Relaxed structures from a DFT study of Si substituting for Ni at the coincidence interface of NiAl(110) with bcc Ta(110)

They can include metastable forms and reference structures, such as a clean host or a free molecule. Learned potentials proposed many of the starting structures, and made any amorphous part.

A periodic cell (Al48Ni47SiTa36), relaxed in r2SCAN with the first 21 atoms held:
132
Lattice="8.5906 0 0 2.8635 8.0993 0 1.9081 0.719 25.8135" pbc="T T T"
Ta 4.364 1.773 21.035
Ta 7.228 1.773 21.035
Ta 10.091 1.773 21.035
Ta 4.667 7.039 21.037
Ta 7.531 7.039 21.037
Ta 10.395 7.039 21.037
Ta 3.089 4.404 21.104
Ta 5.953 4.404 21.104
Ta 8.816 4.404 21.104
Ni 4.522 8.462 23.332
Ni 7.386 8.462 23.332
Ni 10.249 8.462 23.332
Al 3.049 2.422 23.39
Al 5.913 2.422 23.39
Al 8.776 2.422 23.39
Ni 4.52 4.415 23.36
Ni 7.384 4.415 23.36
Ni 10.247 4.415 23.36
Al 5.99 6.406 23.39
Al 8.854 6.406 23.39
Al 11.718 6.406 23.39
Al 1.166 1.665 1.604
Al 4.029 1.663 1.604
Al 6.894 1.664 1.605
Ni 2.6 3.687 1.608
Ni 5.464 3.686 1.605
Ni 8.328 3.691 1.605
Al 4.035 5.712 1.603
Al 6.898 5.713 1.603
Al 9.763 5.714 1.602
Ni 5.463 7.737 1.596
Ni 8.329 7.737 1.592
Ni 11.193 7.74 1.594
Ni 2.594 1.655 3.628
Ni 5.46 1.655 3.625
Ni 8.321 1.656 3.628
Al 4.028 3.684 3.627
Al 6.889 3.684 3.625
Al 9.754 3.685 3.625
Ni 2.595 5.713 3.619
Ni 5.459 5.711 3.62
Ni 8.324 5.714 3.621
Al 4.025 7.734 3.619
Al 6.891 7.735 3.615
Al 9.755 7.734 3.617
Al 1.161 1.657 5.65
Al 4.018 1.662 5.649
Ni 2.586 3.681 5.647
Ni 8.317 3.677 5.643
Al 4.022 5.708 5.638
Al 6.888 5.707 5.639
Al 9.745 5.707 5.643
Ni 5.457 7.739 5.628
Ni 8.317 7.736 5.63
Ni 11.179 7.729 5.642
Al 6.885 1.659 5.651
Ni 5.456 3.691 5.654
Al 4.019 7.729 7.648
Al 6.89 7.728 7.645
Ni 2.579 1.658 7.704
Ni 5.433 1.655 7.666
Ni 8.329 1.657 7.672
Al 4.016 3.68 7.655
Al 6.872 3.674 7.67
Al 9.737 3.684 7.661
Ni 2.583 5.709 7.661
Ni 5.455 5.706 7.66
Ni 8.304 5.699 7.668
Al 9.739 7.733 7.66
Al 6.856 1.647 9.649
Ni 2.58 3.703 9.646
Ni 5.465 7.693 9.62
Al 3.991 1.644 9.72
Ni 5.396 3.641 9.707
Ni 8.309 3.649 9.674
Al 4.021 5.685 9.676
Al 6.878 5.686 9.69
Al 9.741 5.724 9.676
Ni 8.29 7.744 9.693
Ni 11.2 7.749 9.664
Al 9.764 1.654 9.753
Ni 5.502 1.66 11.744
Ni 8.153 1.669 11.682
Al 3.925 3.62 11.731
Al 6.821 3.739 11.694
Al 9.654 3.858 11.692
Ni 11.22 5.655 11.749
Ni 8.286 5.752 11.747
Al 4.054 7.578 11.653
Al 6.914 7.746 11.704
Al 9.813 7.664 11.694
Ni 5.461 5.695 11.751
Si 1.654 1.678 12.481
Ta 8.14 3.101 14.041
Ta 6.928 5.717 14.015
Ta 4.065 5.752 14.022
Ta 9.765 5.809 14.021
Ta 8.602 8.42 14.045
Ta 5.299 3.112 14.064
Ta 5.799 8.337 14.113
Ta 11.469 8.39 14.094
Ta 2.411 3.252 14.194
Ta 4.095 1.704 16.391
Ta 6.95 1.711 16.383
Ta 9.806 1.713 16.444
Ta 6.004 4.412 16.42
Ta 8.851 4.428 16.417
Ta 4.983 7.096 16.434
Ta 7.841 7.104 16.412
Ta 10.697 7.116 16.437
Ta 3.14 4.451 16.472
Ta 5.054 3.07 18.699
Ta 7.916 3.078 18.702
Ta 10.778 3.075 18.713
Ta 4.026 5.747 18.714
Ta 6.889 5.74 18.703
Ta 9.744 5.746 18.704
Ta 5.954 8.462 18.744
Ta 8.816 8.463 18.739
Ta 11.676 8.468 18.749
Ni 4.505 2.365 25.397
Ni 7.369 2.365 25.398
Ni 10.232 2.364 25.398
Al 5.946 4.411 25.399
Al 8.81 4.411 25.398
Al 11.673 4.411 25.399
Ni 4.525 6.46 25.397
Ni 7.388 6.46 25.397
Ni 10.251 6.46 25.398
Al 5.948 8.462 25.377
Al 8.809 8.462 25.378
Al 11.674 8.462 25.376

A periodic cell (Al48Ni47SiTa36), relaxed in r2SCAN with the first 21 atoms held:
132
Lattice="8.5906 0 0 2.8635 8.0993 0 1.9081 0.719 25.8135" pbc="T T T"
Ta 4.364 1.773 21.035
Ta 7.228 1.773 21.035
Ta 10.091 1.773 21.035
Ta 4.667 7.039 21.037
Ta 7.531 7.039 21.037
Ta 10.395 7.039 21.037
Ta 3.089 4.404 21.104
Ta 5.953 4.404 21.104
Ta 8.816 4.404 21.104
Ni 4.522 8.462 23.332
Ni 7.386 8.462 23.332
Ni 10.249 8.462 23.332
Al 3.049 2.422 23.39
Al 5.913 2.422 23.39
Al 8.776 2.422 23.39
Ni 4.52 4.415 23.36
Ni 7.384 4.415 23.36
Ni 10.247 4.415 23.36
Al 5.99 6.406 23.39
Al 8.854 6.406 23.39
Al 11.718 6.406 23.39
Al 1.178 1.679 1.617
Al 4.042 1.679 1.617
Al 6.905 1.68 1.617
Ni 2.612 3.703 1.613
Ni 5.474 3.705 1.615
Ni 8.34 3.705 1.614
Al 4.046 5.728 1.605
Al 6.91 5.728 1.606
Al 9.776 5.728 1.605
Ni 5.475 7.752 1.604
Ni 8.341 7.752 1.604
Ni 11.203 7.753 1.602
Ni 2.612 1.677 3.65
Ni 8.339 1.682 3.65
Al 4.042 3.707 3.638
Al 6.908 3.708 3.633
Al 9.773 3.708 3.637
Ni 2.612 5.737 3.626
Ni 5.471 5.736 3.623
Ni 8.345 5.739 3.623
Al 4.042 7.759 3.631
Al 6.908 7.758 3.627
Al 9.774 7.76 3.632
Ni 5.475 1.68 3.651
Al 6.908 5.737 5.63
Ni 5.475 7.762 5.649
Al 1.181 1.688 5.67
Al 4.042 1.688 5.672
Al 6.91 1.69 5.672
Ni 2.61 3.71 5.67
Ni 5.476 3.708 5.659
Ni 8.341 3.713 5.658
Al 4.04 5.736 5.652
Al 9.776 5.739 5.652
Ni 8.34 7.768 5.65
Ni 11.205 7.766 5.662
Ni 5.501 5.741 7.633
Ni 8.314 5.747 7.633
Ni 2.605 1.691 7.702
Ni 5.476 1.695 7.7
Ni 8.347 1.697 7.703
Al 4.038 3.714 7.689
Al 6.907 3.714 7.683
Al 9.771 3.718 7.69
Ni 2.613 5.744 7.682
Al 4.045 7.77 7.687
Al 6.908 7.773 7.68
Al 9.777 7.773 7.686
Al 4.092 5.749 9.633
Al 9.724 5.747 9.633
Al 4.044 1.699 9.721
Al 6.907 1.695 9.721
Al 9.771 1.697 9.729
Ni 5.472 3.704 9.709
Ni 8.328 3.697 9.718
Al 6.908 5.748 9.702
Ni 5.487 7.798 9.717
Ni 8.343 7.791 9.707
Ni 2.599 3.74 9.771
Ni 11.216 7.756 9.767
Al 4.071 3.693 11.726
Al 9.681 3.668 11.737
Al 6.866 3.776 11.727
Ni 8.389 5.736 11.727
Ni 5.426 5.759 11.727
Al 6.951 7.723 11.729
Al 4.136 7.828 11.739
Al 9.746 7.804 11.726
Ni 2.646 1.722 11.79
Ni 5.475 1.7 11.794
Ni 8.301 1.679 11.79
Si 11.203 5.748 11.793
Ta 4.041 5.769 14.013
Ta 6.906 5.763 14.005
Ta 9.772 5.759 14.013
Ta 2.47 3.102 14.101
Ta 5.327 3.131 14.091
Ta 8.185 3.131 14.086
Ta 5.645 8.394 14.088
Ta 8.501 8.395 14.095
Ta 11.359 8.423 14.104
Ta 4.063 1.705 16.386
Ta 6.925 1.71 16.388
Ta 9.789 1.708 16.387
Ta 3.125 4.426 16.419
Ta 5.988 4.428 16.416
Ta 8.851 4.429 16.418
Ta 4.949 7.096 16.427
Ta 7.811 7.097 16.426
Ta 10.675 7.1 16.427
Ta 5.046 3.072 18.699
Ta 7.91 3.074 18.698
Ta 10.771 3.072 18.698
Ta 4.008 5.741 18.703
Ta 6.871 5.741 18.704
Ta 9.736 5.742 18.704
Ta 5.933 8.461 18.745
Ta 8.797 8.462 18.746
Ta 11.661 8.461 18.746
Ni 4.511 2.371 25.404
Ni 7.374 2.37 25.405
Ni 10.237 2.369 25.404
Al 5.953 4.417 25.403
Al 8.815 4.417 25.404
Al 11.679 4.417 25.403
Ni 4.531 6.466 25.395
Ni 7.394 6.467 25.398
Ni 10.258 6.465 25.398
Al 5.953 8.469 25.381
Al 8.817 8.469 25.382
Al 11.68 8.469 25.381

A periodic cell (Al48Ni47SiTa36), relaxed in r2SCAN with the first 21 atoms held:
132
Lattice="8.5906 0 0 2.8635 8.0993 0 1.9081 0.719 25.8135" pbc="T T T"
Ta 4.364 1.773 21.035
Ta 7.228 1.773 21.035
Ta 10.091 1.773 21.035
Ta 4.667 7.039 21.037
Ta 7.531 7.039 21.037
Ta 10.395 7.039 21.037
Ta 3.089 4.404 21.104
Ta 5.953 4.404 21.104
Ta 8.816 4.404 21.104
Ni 4.522 8.462 23.332
Ni 7.386 8.462 23.332
Ni 10.249 8.462 23.332
Al 3.049 2.422 23.39
Al 5.913 2.422 23.39
Al 8.776 2.422 23.39
Ni 4.52 4.415 23.36
Ni 7.384 4.415 23.36
Ni 10.247 4.415 23.36
Al 5.99 6.406 23.39
Al 8.854 6.406 23.39
Al 11.718 6.406 23.39
Al 1.178 1.684 1.615
Al 4.04 1.683 1.614
Al 6.906 1.684 1.612
Ni 2.612 3.709 1.608
Ni 5.472 3.709 1.603
Ni 8.344 3.714 1.6
Al 4.045 5.734 1.609
Al 6.91 5.734 1.606
Al 9.777 5.735 1.609
Ni 5.475 7.757 1.606
Ni 8.34 7.757 1.608
Ni 11.203 7.76 1.606
Ni 2.612 1.687 3.65
Ni 5.477 1.686 3.643
Ni 8.339 1.684 3.646
Al 4.043 3.714 3.629
Al 6.908 3.714 3.607
Al 9.772 3.714 3.628
Ni 2.613 5.739 3.638
Ni 5.477 5.746 3.631
Ni 8.341 5.746 3.628
Al 4.043 7.765 3.631
Al 6.908 7.766 3.632
Al 9.773 7.765 3.635
Ni 5.505 3.719 5.622
Ni 8.311 3.72 5.619
Al 1.18 1.693 5.668
Al 4.045 1.693 5.667
Al 6.909 1.69 5.668
Ni 2.612 3.719 5.659
Al 4.046 5.747 5.655
Al 6.909 5.751 5.653
Al 9.77 5.75 5.654
Ni 5.474 7.768 5.653
Ni 8.338 7.773 5.659
Ni 11.209 7.769 5.665
Al 4.097 3.732 7.608
Al 9.714 3.729 7.604
Ni 2.612 1.74 7.721
Ni 5.481 1.71 7.703
Ni 8.336 1.701 7.709
Al 6.907 3.726 7.692
Ni 2.615 5.729 7.699
Ni 5.486 5.756 7.68
Ni 8.33 5.75 7.676
Al 4.051 7.783 7.683
Al 6.909 7.784 7.682
Al 9.772 7.778 7.679
Al 9.729 1.637 9.737
Al 4.09 1.664 9.737
Al 6.908 1.717 9.739
Si 2.601 3.745 9.702
Ni 5.42 3.716 9.719
Ni 8.386 3.702 9.717
Al 6.91 5.749 9.709
Al 4.104 5.838 9.704
Al 9.712 5.82 9.703
Ni 5.514 7.839 9.72
Ni 8.349 7.811 9.721
Ni 11.184 7.774 9.717
Al 6.874 3.758 11.727
Ni 11.201 5.721 11.712
Al 4.078 7.742 11.741
Al 6.949 7.744 11.742
Al 9.809 7.746 11.745
Ni 2.611 1.717 11.773
Ni 5.468 1.71 11.794
Ni 8.344 1.704 11.788
Al 4.053 3.769 11.805
Al 9.691 3.762 11.806
Ni 8.336 5.749 11.754
Ni 5.485 5.756 11.752
Ta 4.04 5.76 14.014
Ta 6.907 5.757 14.019
Ta 9.776 5.761 14.013
Ta 2.484 3.115 14.09
Ta 5.354 3.112 14.108
Ta 8.198 3.119 14.103
Ta 5.62 8.387 14.086
Ta 8.485 8.383 14.093
Ta 11.349 8.393 14.092
Ta 4.064 1.699 16.386
Ta 6.927 1.699 16.39
Ta 9.791 1.701 16.386
Ta 3.126 4.423 16.421
Ta 5.989 4.425 16.424
Ta 8.854 4.424 16.423
Ta 4.949 7.092 16.427
Ta 7.814 7.09 16.432
Ta 10.677 7.09 16.43
Ta 5.046 3.07 18.7
Ta 7.91 3.07 18.7
Ta 10.774 3.07 18.698
Ta 4.011 5.739 18.706
Ta 6.873 5.739 18.709
Ta 9.738 5.738 18.707
Ta 5.933 8.459 18.745
Ta 8.797 8.459 18.746
Ta 11.66 8.459 18.745
Ni 4.511 2.372 25.402
Ni 7.373 2.372 25.402
Ni 10.238 2.373 25.401
Al 5.951 4.419 25.399
Al 8.815 4.419 25.4
Al 11.681 4.42 25.399
Ni 4.531 6.469 25.398
Ni 7.393 6.467 25.398
Ni 10.259 6.467 25.398
Al 5.953 8.471 25.383
Al 8.817 8.47 25.383
Al 11.68 8.471 25.383

A periodic cell (Al48Ni47SiTa36), relaxed in r2SCAN with the first 21 atoms held:
132
Lattice="8.5906 0 0 2.8635 8.0993 0 1.9081 0.719 25.8135" pbc="T T T"
Ta 4.364 1.773 21.035
Ta 7.228 1.773 21.035
Ta 10.091 1.773 21.035
Ta 4.667 7.039 21.037
Ta 7.531 7.039 21.037
Ta 10.395 7.039 21.037
Ta 3.089 4.404 21.104
Ta 5.953 4.404 21.104
Ta 8.816 4.404 21.104
Ni 4.522 8.462 23.332
Ni 7.386 8.462 23.332
Ni 10.249 8.462 23.332
Al 3.049 2.422 23.39
Al 5.913 2.422 23.39
Al 8.776 2.422 23.39
Ni 4.52 4.415 23.36
Ni 7.384 4.415 23.36
Ni 10.247 4.415 23.36
Al 5.99 6.406 23.39
Al 8.854 6.406 23.39
Al 11.718 6.406 23.39
Al 1.178 1.674 1.615
Al 4.041 1.674 1.611
Al 6.906 1.675 1.614
Ni 2.613 3.696 1.616
Ni 5.474 3.699 1.618
Ni 8.34 3.7 1.616
Al 4.045 5.722 1.609
Al 6.911 5.722 1.605
Al 9.776 5.722 1.609
Ni 5.472 7.744 1.591
Ni 8.344 7.747 1.594
Ni 11.203 7.748 1.599
Ni 2.613 1.675 3.645
Ni 5.475 1.673 3.643
Al 4.043 3.701 3.641
Al 6.907 3.701 3.637
Al 9.773 3.702 3.637
Ni 2.613 5.734 3.638
Ni 5.476 5.729 3.628
Ni 8.34 5.729 3.63
Al 4.043 7.753 3.623
Al 6.908 7.752 3.601
Al 9.773 7.753 3.624
Ni 8.34 1.672 3.651
Ni 5.505 7.757 5.611
Ni 8.311 7.758 5.614
Al 1.181 1.686 5.668
Al 4.043 1.688 5.669
Al 6.908 1.685 5.668
Ni 2.607 3.708 5.673
Ni 5.479 3.703 5.668
Ni 8.342 3.71 5.66
Al 4.046 5.726 5.655
Al 6.908 5.725 5.652
Al 9.77 5.729 5.655
Ni 11.204 7.758 5.652
Al 4.103 7.757 7.601
Al 9.718 7.753 7.605
Ni 8.34 1.644 7.727
Ni 2.616 1.688 7.708
Ni 5.473 1.678 7.704
Al 4.044 3.709 7.682
Al 6.908 3.702 7.684
Al 9.764 3.704 7.686
Ni 5.488 5.737 7.677
Ni 8.33 5.731 7.68
Ni 2.611 5.759 7.698
Al 6.909 7.762 7.689
Al 4.043 1.68 9.739
Al 6.861 1.735 9.739
Al 9.815 1.762 9.738
Ni 2.633 3.724 9.72
Ni 5.467 3.687 9.723
Ni 8.302 3.66 9.723
Al 4.104 5.679 9.703
Al 6.907 5.75 9.71
Al 9.714 5.662 9.703
Ni 5.429 7.796 9.715
Ni 8.396 7.781 9.718
Si 11.216 7.755 9.699
Al 4.009 3.761 11.745
Al 6.87 3.762 11.741
Al 9.741 3.764 11.74
Ni 11.207 5.782 11.711
Al 6.944 7.747 11.729
Ni 2.605 1.704 11.787
Ni 5.479 1.698 11.794
Ni 8.338 1.692 11.773
Ni 8.334 5.748 11.752
Ni 5.481 5.755 11.754
Al 4.126 7.744 11.806
Al 9.767 7.739 11.806
Ta 4.037 5.767 14.013
Ta 6.907 5.771 14.019
Ta 9.775 5.766 14.015
Ta 2.48 3.129 14.089
Ta 5.343 3.141 14.089
Ta 8.209 3.137 14.082
Ta 5.629 8.404 14.106
Ta 8.473 8.41 14.113
Ta 11.344 8.409 14.095
Ta 4.063 1.714 16.39
Ta 6.927 1.713 16.387
Ta 9.79 1.711 16.386
Ta 3.124 4.434 16.421
Ta 5.988 4.434 16.422
Ta 8.852 4.431 16.418
Ta 4.947 7.099 16.432
Ta 7.812 7.1 16.434
Ta 10.675 7.1 16.431
Ta 5.046 3.075 18.699
Ta 7.91 3.074 18.698
Ta 10.774 3.074 18.698
Ta 4.008 5.744 18.707
Ta 6.873 5.742 18.708
Ta 9.737 5.742 18.706
Ta 5.933 8.463 18.746
Ta 8.797 8.463 18.747
Ta 11.66 8.463 18.745
Ni 4.51 2.368 25.401
Ni 7.375 2.369 25.401
Ni 10.238 2.369 25.402
Al 5.952 4.415 25.404
Al 8.815 4.415 25.405
Al 11.679 4.415 25.404
Ni 4.53 6.463 25.398
Ni 7.393 6.464 25.398
Ni 10.259 6.465 25.398
Al 5.952 8.466 25.378
Al 8.817 8.466 25.379
Al 11.681 8.467 25.378

A periodic cell (Al48Ni47SiTa36), relaxed in r2SCAN with the first 21 atoms held:
132
Lattice="8.5906 0 0 2.8635 8.0993 0 1.9081 0.719 25.8135" pbc="T T T"
Ta 4.364 1.773 21.035
Ta 7.228 1.773 21.035
Ta 10.091 1.773 21.035
Ta 4.667 7.039 21.037
Ta 7.531 7.039 21.037
Ta 10.395 7.039 21.037
Ta 3.089 4.404 21.104
Ta 5.953 4.404 21.104
Ta 8.816 4.404 21.104
Ni 4.522 8.462 23.332
Ni 7.386 8.462 23.332
Ni 10.249 8.462 23.332
Al 3.049 2.422 23.39
Al 5.913 2.422 23.39
Al 8.776 2.422 23.39
Ni 4.52 4.415 23.36
Ni 7.384 4.415 23.36
Ni 10.247 4.415 23.36
Al 5.99 6.406 23.39
Al 8.854 6.406 23.39
Al 11.718 6.406 23.39
Al 1.17 1.625 1.605
Al 4.034 1.626 1.605
Al 6.899 1.625 1.607
Ni 2.604 3.647 1.608
Ni 5.47 3.648 1.609
Ni 8.333 3.649 1.607
Al 4.04 5.673 1.601
Al 6.903 5.674 1.601
Al 9.766 5.675 1.603
Ni 5.468 7.7 1.593
Ni 8.331 7.702 1.597
Ni 11.197 7.698 1.597
Ni 2.6 1.6 3.63
Ni 5.462 1.593 3.629
Ni 8.331 1.595 3.634
Al 4.034 3.626 3.624
Al 6.898 3.623 3.628
Al 9.759 3.628 3.626
Ni 5.467 5.648 3.62
Ni 2.606 5.653 3.62
Ni 8.324 5.656 3.621
Al 4.038 7.675 3.616
Al 6.892 7.675 3.616
Al 9.761 7.676 3.619
Ni 2.599 3.617 5.642
Ni 5.456 3.595 5.646
Al 4.037 5.634 5.647
Al 6.888 5.628 5.647
Al 9.755 5.636 5.633
Ni 5.463 7.66 5.638
Ni 8.31 7.662 5.626
Ni 11.202 7.665 5.627
Al 1.173 1.584 5.655
Al 4.022 1.583 5.653
Al 6.894 1.581 5.652
Ni 8.33 3.602 5.652
Ni 2.586 5.617 7.65
Al 9.749 7.641 7.617
Ni 2.595 1.568 7.697
Ni 5.441 1.567 7.676
Ni 8.339 1.562 7.683
Al 4.014 3.59 7.667
Al 6.89 3.582 7.657
Al 9.759 3.585 7.668
Ni 5.463 5.609 7.688
Ni 8.327 5.604 7.654
Al 4.045 7.633 7.674
Al 6.881 7.633 7.672
Ni 8.364 7.62 9.63
Ni 11.135 7.617 9.615
Al 4.028 1.529 9.724
Al 6.884 1.547 9.675
Al 9.743 1.515 9.732
Ni 2.576 3.514 9.715
Ni 8.319 3.542 9.676
Ni 5.445 3.559 9.672
Al 4.003 5.571 9.667
Al 6.91 5.581 9.679
Al 9.748 5.574 9.68
Ni 5.483 7.611 9.782
Al 3.883 7.44 11.615
Ni 5.486 1.588 11.713
Ni 8.257 1.561 11.735
Al 3.989 3.637 11.705
Al 6.849 3.616 11.683
Al 9.704 3.564 11.736
Ni 11.107 5.521 11.724
Ni 5.463 5.576 11.722
Al 7.1 7.473 11.688
Al 9.804 7.6 11.726
Ni 8.371 5.515 11.754
Ta 2.596 1.356 12.207
Ta 5.667 0.417 14.041
Ta 4.046 5.821 14.004
Ta 6.882 5.778 14.021
Ta 9.754 5.835 14.001
Ta 8.14 3.117 14.061
Ta 5.289 3.222 14.058
Ta 11.683 8.476 14.07
Ta 2.429 3.159 14.186
Si 5.808 8.425 14.55
Ta 6.948 1.741 16.348
Ta 9.816 1.723 16.428
Ta 6.001 4.442 16.427
Ta 3.128 4.482 16.43
Ta 8.851 4.454 16.401
Ta 10.681 7.15 16.386
Ta 7.813 7.15 16.387
Ta 4.119 1.78 16.452
Ta 4.931 7.076 16.517
Ta 5.061 3.095 18.723
Ta 7.911 3.089 18.697
Ta 10.774 3.084 18.702
Ta 3.997 5.74 18.748
Ta 6.88 5.758 18.696
Ta 9.742 5.761 18.697
Ta 8.811 8.475 18.724
Ta 11.669 8.468 18.741
Ta 5.95 8.472 18.773
Ni 4.506 2.349 25.398
Ni 7.371 2.349 25.4
Ni 10.234 2.349 25.397
Al 5.948 4.395 25.399
Al 8.812 4.395 25.399
Al 11.675 4.394 25.399
Ni 4.527 6.444 25.396
Ni 7.39 6.444 25.395
Ni 10.254 6.444 25.396
Al 5.948 8.446 25.377
Al 8.813 8.446 25.377
Al 11.676 8.446 25.379

A slab (Al48Ni47SiTa36), relaxed in r2SCAN with the first 21 atoms held:
132
Lattice="8.5906 0 0 2.8635 8.0993 0 0 0 36.48" pbc="T T F"
Ta 1.503 1.775 13.38
Ta 4.367 1.775 13.38
Ta 7.23 1.775 13.38
Ta 3.086 4.408 13.448
Ta 5.95 4.408 13.448
Ta 8.814 4.408 13.448
Ta 4.67 7.041 13.38
Ta 7.533 7.041 13.38
Ta 10.397 7.041 13.38
Ni 1.654 0.359 15.676
Ni 4.518 0.359 15.676
Ni 7.381 0.359 15.676
Al 3.048 2.416 15.734
Al 5.911 2.416 15.734
Al 8.775 2.416 15.734
Ni 1.654 4.408 15.704
Ni 4.518 4.408 15.704
Ni 7.382 4.408 15.704
Al 3.125 6.4 15.734
Al 5.989 6.4 15.734
Al 8.852 6.4 15.734
Si 1.185 1.704 4.909
Ta 3.075 0.366 6.406
Ta 7.875 3.04 6.399
Ta 0.097 0.194 6.521
Ta 5.913 0.35 6.471
Ta 5.034 3.059 6.473
Ta 2.256 3.22 6.521
Ta 4.088 5.73 6.481
Ta 6.901 5.763 6.467
Ta 9.72 5.803 6.489
Ta 1.19 1.706 8.731
Ta 4.053 1.702 8.722
Ta 6.915 1.709 8.719
Ta 5.959 4.407 8.719
Ta 8.805 4.409 8.717
Ta 4.989 7.112 8.728
Ta 7.835 7.113 8.732
Ta 3.113 4.426 8.79
Ta 10.681 7.093 8.804
Ta 2.163 3.063 11.044
Ta 5.032 3.078 11.039
Ta 7.895 3.077 11.039
Ta 6.872 5.737 11.038
Ta 0.226 0.37 11.093
Ta 3.082 0.359 11.088
Ta 5.948 0.36 11.093
Ta 9.729 5.728 11.056
Ta 4.01 5.752 11.056
Al 0.223 0.359 17.729
Al 3.087 0.359 17.728
Al 5.95 0.359 17.729
Ni 1.645 2.36 17.748
Ni 4.508 2.361 17.749
Ni 7.372 2.361 17.749
Al 3.086 4.408 17.749
Al 5.95 4.408 17.749
Al 8.814 4.408 17.749
Ni 4.528 6.455 17.745
Ni 7.392 6.456 17.745
Ni 10.255 6.456 17.744
Ni 1.654 0.36 19.765
Ni 4.519 0.359 19.766
Ni 7.382 0.358 19.765
Al 3.083 2.384 19.774
Al 5.948 2.384 19.775
Al 8.811 2.384 19.776
Ni 1.655 4.409 19.775
Ni 4.518 4.409 19.775
Ni 7.383 4.408 19.774
Al 3.089 6.433 19.768
Al 5.953 6.433 19.768
Al 8.817 6.433 19.769
Al 0.223 0.361 21.793
Al 3.088 0.36 21.793
Al 5.949 0.36 21.792
Ni 1.656 2.378 21.805
Ni 4.518 2.38 21.801
Ni 7.38 2.383 21.805
Al 3.088 4.408 21.797
Al 5.949 4.409 21.797
Al 8.814 4.407 21.798
Ni 4.52 6.44 21.787
Ni 7.382 6.436 21.787
Ni 10.246 6.438 21.792
Ni 1.66 0.36 23.818
Ni 4.52 0.357 23.815
Ni 7.376 0.362 23.811
Al 3.097 2.384 23.836
Al 5.94 2.385 23.836
Al 8.814 2.385 23.833
Ni 1.662 4.407 23.819
Ni 4.517 4.412 23.823
Ni 7.377 4.409 23.826
Al 3.087 6.437 23.815
Al 5.95 6.434 23.815
Al 8.814 6.431 23.815
Al 0.223 0.365 25.826
Al 3.089 0.362 25.841
Al 5.948 0.359 25.836
Al 3.089 4.411 25.84
Al 5.948 4.409 25.845
Al 8.815 4.405 25.83
Ni 4.518 6.441 25.847
Ni 7.382 6.429 25.847
Ni 10.246 6.435 25.848
Ni 1.681 2.39 25.865
Ni 4.519 2.385 25.925
Ni 7.356 2.38 25.865
Ni 4.522 0.348 27.837
Ni 1.646 0.361 27.84
Ni 7.384 0.376 27.834
Al 8.814 2.385 27.828
Ni 1.653 4.395 27.838
Ni 4.515 4.423 27.84
Ni 7.391 4.41 27.844
Al 3.081 6.442 27.864
Al 5.95 6.435 27.869
Al 8.82 6.429 27.864
Al 3.122 2.378 27.972
Al 5.915 2.393 27.972
Ni 1.565 2.383 29.765
Ni 7.472 2.388 29.765
Ni 4.501 6.357 29.789
Ni 10.246 6.435 29.778
Ni 7.4 6.513 29.789
Al 3.035 0.351 29.917
Al 5.99 0.384 29.916
Al 3.048 4.386 29.917
Al 6.002 4.419 29.918
Al 0.231 0.331 29.99
Al 8.806 4.44 29.991
